Relaxed point defects in CaTi2O5 (Pmmn)

Each is one defect in a periodic cell, named by the atoms that it adds and removes. Nearby atoms may have rearranged, and its site needn't be the most stable one. Unless it was free, the lattice is the bulk crystal's, which may come from another functional.

Pb in place of one Ca atom (Ca11O60PbTi24, charge +2), relaxed in r2SCAN:
96
Lattice="0 0 9.8038 10.822 0 0 0 11.598 0" pbc="T T T"
O 4.499 7.249 0.225
O 8.127 7.249 0.224
O 0.902 7.269 0.221
O 0.902 10.129 0.222
O 4.499 10.148 0.225
O 8.127 10.148 0.225
Pb 0.903 2.9 0.668
Ca 4.542 2.898 0.711
Ca 8.083 2.898 0.711
Ti 0.902 6.946 1.907
Ti 4.514 6.931 1.913
Ti 8.112 6.931 1.912
Ti 0.903 10.45 1.909
Ti 4.515 10.465 1.913
Ti 8.112 10.465 1.913
O 2.55 2.899 2.192
O 10.077 2.898 2.191
O 0.902 0.854 2.281
O 4.492 0.92 2.29
O 8.134 0.92 2.289
O 6.313 2.898 2.286
O 0.903 4.942 2.276
O 4.492 4.877 2.289
O 8.135 4.877 2.29
O 6.313 6.646 2.588
O 2.71 6.674 2.611
O 9.917 6.673 2.609
O 0.902 8.697 2.617
O 4.525 8.698 2.607
O 8.102 8.697 2.607
O 2.71 10.721 2.612
O 6.314 10.749 2.589
O 9.916 10.721 2.612
Ti 2.705 1.094 2.985
Ti 6.313 1.133 2.995
Ti 9.921 1.093 2.985
Ti 2.706 4.704 2.984
Ti 6.313 4.664 2.994
Ti 9.922 4.704 2.984
Ca 2.713 8.698 4.219
Ca 6.313 8.698 4.238
Ca 9.914 8.698 4.219
O 2.726 1.479 4.657
O 6.314 1.462 4.682
O 9.9 1.479 4.657
O 2.725 4.32 4.656
O 6.313 4.337 4.681
O 9.902 4.32 4.656
O 0.901 7.265 5.102
O 4.509 7.253 5.141
O 8.117 7.253 5.141
O 0.902 10.132 5.101
O 4.509 10.144 5.14
O 8.117 10.144 5.14
Ca 0.903 2.9 5.529
Ca 4.528 2.9 5.598
Ca 8.098 2.9 5.597
Ti 0.902 6.944 6.788
Ti 4.507 6.93 6.828
Ti 8.119 6.929 6.828
Ti 0.903 10.454 6.787
Ti 4.507 10.469 6.828
Ti 8.12 10.468 6.827
O 0.902 0.891 7.119
O 0.902 4.909 7.121
O 2.681 2.9 7.182
O 6.313 2.9 7.202
O 9.945 2.9 7.182
O 4.483 0.898 7.274
O 8.143 0.898 7.276
O 4.484 4.902 7.276
O 8.143 4.902 7.275
O 2.69 6.653 7.496
O 6.313 6.657 7.496
O 9.936 6.653 7.496
O 0.902 8.699 7.499
O 4.5 8.699 7.522
O 8.126 8.699 7.522
O 2.69 10.745 7.496
O 6.313 10.741 7.495
O 9.937 10.745 7.495
Ti 2.663 1.135 7.859
Ti 6.313 1.136 7.914
Ti 9.963 1.135 7.859
Ti 2.664 4.666 7.86
Ti 6.314 4.663 7.915
Ti 9.963 4.665 7.86
Ca 2.697 8.7 9.12
Ca 6.313 8.699 9.122
Ca 9.93 8.699 9.12
O 2.473 1.517 9.584
O 6.312 1.472 9.604
O 10.155 1.517 9.583
O 2.474 4.284 9.584
O 6.315 4.326 9.604
O 10.154 4.283 9.584

Pb in place of one Ca atom (Ca23O120PbTi48), relaxed in r2SCAN:
192
Lattice="-10.822 0 -9.8038 -10.822 0 9.8038 0 11.598 -9.8038" pbc="T T T"
Ti -9.924 10.46 -17.668
O -11.73 10.717 -16.993
Ca -11.726 8.694 -15.379
O -9.919 7.255 -14.461
O -13.525 10.129 -14.469
O -9.919 10.122 -14.46
Ti -13.539 6.938 -12.799
Ti -9.916 6.923 -12.773
Ti -17.118 10.457 -12.794
Ti -13.52 10.461 -12.78
Ti -9.916 10.455 -12.772
Ti -6.314 10.464 -12.781
O -9.918 4.919 -12.335
O -11.736 6.681 -12.12
O -8.099 6.681 -12.117
O -13.529 8.696 -12.077
O -9.918 8.688 -12.066
O -6.308 8.699 -12.076
O -15.322 10.715 -12.095
O -11.72 10.714 -12.091
O -8.115 10.715 -12.089
O -4.514 10.717 -12.096
Ti -11.765 4.681 -11.728
Ca -15.33 8.697 -10.479
Ca -11.728 8.689 -10.48
Ca -8.112 8.69 -10.479
Ca -4.509 8.7 -10.48
O -11.897 4.406 -10.036
O -7.941 4.404 -10.042
O -17.143 7.267 -9.564
O -13.538 7.272 -9.563
O -9.921 7.254 -9.557
O -6.305 7.273 -9.564
O -17.126 10.124 -9.564
O -13.522 10.129 -9.565
O -9.921 10.121 -9.563
O -6.32 10.129 -9.564
O -2.715 10.125 -9.563
Pb -9.917 2.899 -9.233
Ca -13.572 2.9 -9.108
Ti -17.146 6.935 -7.876
Ti -13.537 6.933 -7.877
Ti -9.925 6.937 -7.864
Ti -6.313 6.933 -7.878
Ti -2.705 6.934 -7.878
Ti -17.133 10.464 -7.878
Ti -13.525 10.463 -7.877
Ti -9.924 10.463 -7.876
Ti -6.323 10.462 -7.876
Ti -2.714 10.464 -7.876
O -13.538 0.874 -7.478
O -9.919 0.871 -7.466
O -15.349 2.899 -7.513
O -11.755 2.899 -7.503
O -8.087 2.9 -7.504
O -17.145 4.922 -7.492
O -13.539 4.925 -7.479
O -9.92 4.929 -7.466
O -6.304 4.925 -7.479
O -18.947 6.679 -7.187
O -15.342 6.681 -7.196
O -11.731 6.68 -7.19
O -8.116 6.679 -7.189
O -4.507 6.681 -7.196
O -20.744 8.697 -7.164
O -17.14 8.7 -7.173
O -13.527 8.698 -7.173
O -9.922 8.7 -7.164
O -6.318 8.697 -7.172
O -2.705 8.699 -7.172
O -18.937 10.718 -7.189
O -15.328 10.716 -7.195
O -11.723 10.718 -7.187
O -8.124 10.718 -7.186
O -4.519 10.715 -7.195
Ti -11.733 1.128 -6.8
Ti -8.105 1.129 -6.798
Ti -15.341 4.668 -6.809
Ti -11.734 4.671 -6.801
Ti -8.106 4.67 -6.798
Ti -4.503 4.668 -6.806
Ca -18.938 8.694 -5.575
Ca -15.333 8.698 -5.588
Ca -11.726 8.702 -5.575
Ca -8.116 8.702 -5.575
Ca -4.511 8.698 -5.588
O -15.331 1.468 -5.122
O -11.728 1.464 -5.113
O -8.11 1.464 -5.111
O -4.508 1.469 -5.119
O -18.947 4.333 -5.116
O -15.332 4.331 -5.123
O -11.728 4.336 -5.114
O -8.11 4.335 -5.111
O -4.509 4.331 -5.119
O -17.122 7.275 -4.677
O -13.525 7.267 -4.666
O -9.92 7.275 -4.657
O -6.315 7.266 -4.666
O -2.719 7.273 -4.682
O -17.137 10.131 -4.665
O -13.541 10.124 -4.682
O -9.919 10.142 -4.657
O -6.3 10.122 -4.677
Ca -17.128 2.9 -4.221
Ca -13.526 2.9 -4.211
Ca -9.92 2.9 -4.207
Ca -6.312 2.9 -4.206
Ca -2.71 2.9 -4.215
Ti -17.118 6.94 -2.99
Ti -13.52 6.936 -2.977
Ti -9.916 6.942 -2.969
Ti -6.313 6.934 -2.977
Ti -13.54 10.46 -2.996
Ti -9.916 10.474 -2.969
O -17.111 0.874 -2.649
O -13.52 0.877 -2.603
O -9.919 0.875 -2.597
O -6.317 0.879 -2.598
O -2.725 0.874 -2.645
O -18.923 2.9 -2.606
O -15.325 2.9 -2.623
O -11.72 2.9 -2.614
O -8.12 2.9 -2.612
O -4.511 2.9 -2.617
O -0.913 2.9 -2.597
O -17.11 4.926 -2.649
O -13.519 4.922 -2.603
O -9.918 4.924 -2.597
O -6.315 4.92 -2.599
O -2.723 4.925 -2.645
O -15.321 6.682 -2.292
O -11.719 6.683 -2.287
O -8.115 6.682 -2.286
O -4.512 6.68 -2.292
O -13.529 8.701 -2.274
O -9.917 8.709 -2.262
O -6.308 8.698 -2.272
O -11.737 10.716 -2.317
O -8.099 10.717 -2.314
Ti -18.892 1.121 -1.932
Ti -15.32 1.133 -1.923
Ti -11.721 1.133 -1.911
Ti -8.12 1.133 -1.909
Ti -4.517 1.133 -1.917
Ti -18.891 4.679 -1.931
Ti -15.318 4.666 -1.923
Ti -11.719 4.667 -1.912
Ti -8.118 4.666 -1.91
Ti -4.515 4.666 -1.917
Ca -11.728 8.708 -0.677
Ca -8.111 8.706 -0.675
O -18.764 1.396 -0.239
O -1.075 1.393 -0.233
O -15.31 1.467 -0.234
O -11.72 1.467 -0.223
O -8.123 1.467 -0.221
O -4.531 1.466 -0.228
O -15.309 4.333 -0.233
O -11.719 4.332 -0.224
O -8.122 4.333 -0.221
O -4.53 4.333 -0.229
O -13.523 7.268 0.238
O -9.922 7.276 0.241
O -9.92 10.143 0.247
Ca -17.089 2.9 0.695
Ca -13.517 2.9 0.693
Ca -9.922 2.9 0.696
Ca -6.326 2.9 0.693
Ti -9.925 6.934 1.927
O -17.125 0.875 2.325
O -13.521 0.878 2.313
O -9.922 0.879 2.308
O -6.322 0.878 2.312
O -15.316 2.9 2.293
O -11.722 2.9 2.294
O -8.122 2.899 2.293
O -13.522 4.922 2.313
O -9.923 4.921 2.307
O -11.724 6.679 2.616
Ti -15.323 1.131 2.999
Ti -11.719 1.133 3.001
Ti -8.122 1.133 2.999
Ti -4.518 1.131 2.995
Ti -11.72 4.666 3
Ti -8.123 4.666 2.999
O -11.716 1.467 4.69
O -8.125 1.467 4.689
O -11.716 4.332 4.69
Ca -9.921 2.9 5.622
O -9.918 0.88 7.272
Ti -11.766 1.118 7.879

Pb in place of one Ca atom (Ca23O120PbTi48, charge +1, atomic moments summing to 0.9 μB), relaxed in r2SCAN:
192
Lattice="-10.822 0 -9.8038 -10.822 0 9.8038 0 11.598 -9.8038" pbc="T T T"
Ti -9.921 10.446 -17.687
O -11.726 10.716 -16.998
Ca -11.728 8.696 -15.391
O -9.92 7.272 -14.48
O -13.528 10.134 -14.479
O -9.921 10.138 -14.482
Ti -13.53 6.94 -12.791
Ti -9.918 6.948 -12.792
Ti -17.129 10.456 -12.79
Ti -13.525 10.468 -12.791
Ti -9.919 10.473 -12.794
Ti -6.313 10.47 -12.791
O -9.916 4.92 -12.418
O -11.72 6.672 -12.113
O -8.116 6.672 -12.113
O -13.525 8.701 -12.085
O -9.919 8.705 -12.087
O -6.312 8.702 -12.085
O -15.331 10.723 -12.106
O -11.723 10.723 -12.107
O -8.116 10.723 -12.108
O -4.506 10.724 -12.107
Ti -11.718 4.675 -11.755
Ca -15.33 8.698 -10.489
Ca -11.724 8.709 -10.489
Ca -8.116 8.71 -10.489
Ca -4.508 8.699 -10.489
O -11.705 1.453 -10.038
O -11.702 4.347 -10.037
O -8.132 4.346 -10.038
O -17.133 7.264 -9.576
O -13.523 7.261 -9.575
O -9.921 7.27 -9.574
O -6.319 7.261 -9.576
O -17.14 10.136 -9.576
O -13.53 10.133 -9.577
O -9.92 10.136 -9.576
O -6.311 10.133 -9.576
O -2.7 10.136 -9.575
Pb -9.919 2.901 -9.19
Ca -13.56 2.898 -9.111
Ti -17.137 6.93 -7.888
Ti -13.532 6.935 -7.886
Ti -6.314 6.935 -7.888
Ti -2.709 6.93 -7.889
Ti -9.923 6.951 -7.884
Ti -17.134 10.462 -7.888
Ti -13.529 10.467 -7.889
Ti -9.921 10.473 -7.888
Ti -6.314 10.467 -7.889
Ti -2.709 10.462 -7.886
O -11.672 2.899 -7.558
O -8.17 2.899 -7.558
O -13.522 0.892 -7.506
O -9.921 0.862 -7.501
O -15.332 2.899 -7.524
O -17.136 4.917 -7.499
O -13.522 4.906 -7.506
O -9.921 4.936 -7.504
O -6.322 4.907 -7.506
O -18.94 6.676 -7.203
O -15.331 6.673 -7.205
O -11.726 6.68 -7.195
O -8.118 6.68 -7.195
O -4.515 6.673 -7.205
O -20.743 8.691 -7.179
O -17.135 8.698 -7.186
O -13.53 8.699 -7.185
O -9.922 8.706 -7.18
O -6.313 8.699 -7.186
O -2.709 8.698 -7.185
O -18.939 10.717 -7.194
O -15.335 10.724 -7.205
O -11.726 10.721 -7.204
O -8.117 10.721 -7.203
O -4.508 10.724 -7.204
Ti -11.728 1.111 -6.815
Ti -8.116 1.111 -6.815
Ti -15.334 4.666 -6.817
Ti -11.728 4.687 -6.817
Ti -8.115 4.688 -6.816
Ti -4.51 4.666 -6.815
Ca -18.936 8.696 -5.587
Ca -15.332 8.698 -5.59
Ca -11.727 8.7 -5.587
Ca -8.114 8.7 -5.587
Ca -4.51 8.698 -5.59
O -15.335 1.467 -5.129
O -11.734 1.472 -5.138
O -8.107 1.472 -5.138
O -4.506 1.467 -5.127
O -18.937 4.334 -5.123
O -15.335 4.332 -5.129
O -11.733 4.328 -5.14
O -8.107 4.328 -5.139
O -4.506 4.332 -5.127
O -17.13 7.268 -4.674
O -13.527 7.262 -4.675
O -9.92 7.259 -4.678
O -6.313 7.262 -4.675
O -2.709 7.267 -4.675
O -17.135 10.135 -4.675
O -13.531 10.13 -4.675
O -9.92 10.125 -4.676
O -6.309 10.128 -4.674
Ca -17.13 2.9 -4.229
Ca -13.536 2.9 -4.209
Ca -9.92 2.9 -4.21
Ca -6.303 2.9 -4.207
Ca -2.709 2.9 -4.227
Ti -17.127 6.941 -2.986
Ti -13.524 6.929 -2.987
Ti -9.918 6.925 -2.99
Ti -6.312 6.928 -2.987
Ti -9.919 10.45 -2.989
Ti -13.531 10.458 -2.988
O -17.141 0.881 -2.604
O -13.53 0.885 -2.6
O -9.919 0.886 -2.605
O -6.308 0.886 -2.598
O -2.694 0.882 -2.602
O -18.945 2.9 -2.618
O -15.34 2.9 -2.622
O -11.725 2.9 -2.626
O -8.113 2.9 -2.626
O -4.496 2.9 -2.621
O -0.89 2.9 -2.617
O -17.14 4.919 -2.603
O -13.528 4.915 -2.599
O -9.918 4.914 -2.605
O -6.307 4.914 -2.597
O -2.693 4.918 -2.601
O -15.33 6.675 -2.302
O -11.722 6.675 -2.303
O -8.115 6.674 -2.303
O -4.505 6.674 -2.302
O -13.525 8.697 -2.281
O -9.919 8.693 -2.282
O -6.312 8.695 -2.281
O -11.721 10.725 -2.31
O -8.117 10.725 -2.309
Ti -18.935 1.125 -1.952
Ti -18.934 4.674 -1.951
Ti -15.329 1.134 -1.918
Ti -11.723 1.136 -1.915
Ti -8.116 1.136 -1.915
Ti -4.507 1.134 -1.916
Ti -15.328 4.666 -1.917
Ti -11.721 4.664 -1.915
Ti -8.115 4.664 -1.915
Ti -4.505 4.665 -1.916
Ca -11.724 8.688 -0.685
Ca -8.116 8.688 -0.685
O -18.954 1.454 -0.234
O -15.338 1.47 -0.229
O -11.724 1.469 -0.227
O -8.118 1.469 -0.227
O -4.502 1.469 -0.228
O -15.337 4.33 -0.229
O -11.722 4.331 -0.227
O -8.117 4.331 -0.227
O -4.501 4.33 -0.227
O -13.531 7.264 0.227
O -9.921 7.261 0.229
O -9.92 10.128 0.231
Ca -17.103 2.899 0.694
Ca -13.521 2.9 0.688
Ca -9.921 2.9 0.692
Ca -6.321 2.9 0.688
Ti -9.923 6.924 1.916
O -17.143 0.892 2.299
O -13.53 0.882 2.306
O -9.921 0.884 2.309
O -6.313 0.882 2.305
O -15.333 2.9 2.282
O -11.727 2.9 2.29
O -8.117 2.9 2.289
O -13.531 4.918 2.305
O -9.922 4.916 2.309
O -11.728 6.676 2.6
Ti -15.331 1.133 2.99
Ti -11.726 1.132 2.991
Ti -8.117 1.133 2.99
Ti -4.512 1.133 2.988
Ti -11.727 4.667 2.99
Ti -8.118 4.667 2.99
O -11.725 1.467 4.682
O -8.115 1.466 4.681
O -11.725 4.333 4.682
Ca -9.919 2.9 5.56
O -9.917 0.88 7.189
Ti -11.72 1.125 7.853
